Relaxed point defects in Sc2Te2Se (C2/c)

Each is one defect in a periodic cell, named by the atoms that it adds and removes. Nearby atoms may have rearranged, and its site needn't be the most stable one. Unless it was free, the lattice is the bulk crystal's, which may come from another functional.

One Se vacancy (Sc24Se11Te24, net moment 1.6 μB), relaxed in r2SCAN+rVV10:
59
Lattice="12.2172 0 0.2988 -6.1086 10.6348 -0.1494 -7.8362 21.2696 12.7262" pbc="T T T"
Sc 1.106 5.313 0.054
Sc 7.039 1.85 0.331
Sc 7.024 8.959 0.319
Te 1.02 2.896 1.61
Te -2.951 9.919 1.573
Te 0.992 9.919 1.609
Se 5.129 3.132 1.74
Te 3.131 6.448 1.714
Se 5.129 10.235 1.74
Te 7.127 6.448 1.766
Te 9.238 2.896 1.871
Sc -2.89 12.485 3
Sc 3.234 8.959 3.161
Sc 9.152 5.313 3.426
Sc -1.024 8.871 3.443
Sc -1.057 15.852 3.353
Sc 5.079 12.311 3.506
Te -4.935 18.358 4.733
Te -0.943 11.323 4.814
Se -2.96 14.575 4.759
Te -0.949 18.363 4.794
Se 3.165 11.041 4.914
Te 5.168 14.884 4.864
Se 3.18 18.115 4.889
Te 7.286 11.274 5.045
Te 1.103 14.831 4.987
Sc -4.855 15.854 6.192
Sc 1.276 19.395 6.332
Sc 1.282 12.296 6.369
Sc -3.009 12.507 6.544
Sc -2.981 19.594 6.527
Sc 3.14 16.071 6.708
Te -9.02 20.629 7.834
Te -6.882 17.086 7.945
Se -4.898 13.783 7.954
Te -2.913 17.086 7.962
Se -4.898 20.852 7.954
Te -0.802 13.533 8.105
Te 3.224 13.533 8.101
Se 1.211 17.326 8.103
Te -0.776 20.629 8.074
Sc -6.814 19.594 9.381
Sc -0.718 16.071 9.499
Sc -0.678 23.142 9.513
Sc -11.049 26.489 9.566
Sc -4.969 22.931 9.688
Sc 1.146 19.395 9.875
Te -10.968 28.992 11.025
Se -6.852 21.676 11.143
Te -4.789 25.466 11.071
Te -2.743 21.958 11.243
Te -8.855 25.519 11.193
Se -6.866 28.749 11.168
Te 1.244 21.908 11.311
Se -0.727 25.21 11.298
Te -2.738 28.998 11.263
Sc -8.771 30.141 12.464
Sc -8.766 22.946 12.551
Sc -2.63 26.487 12.705
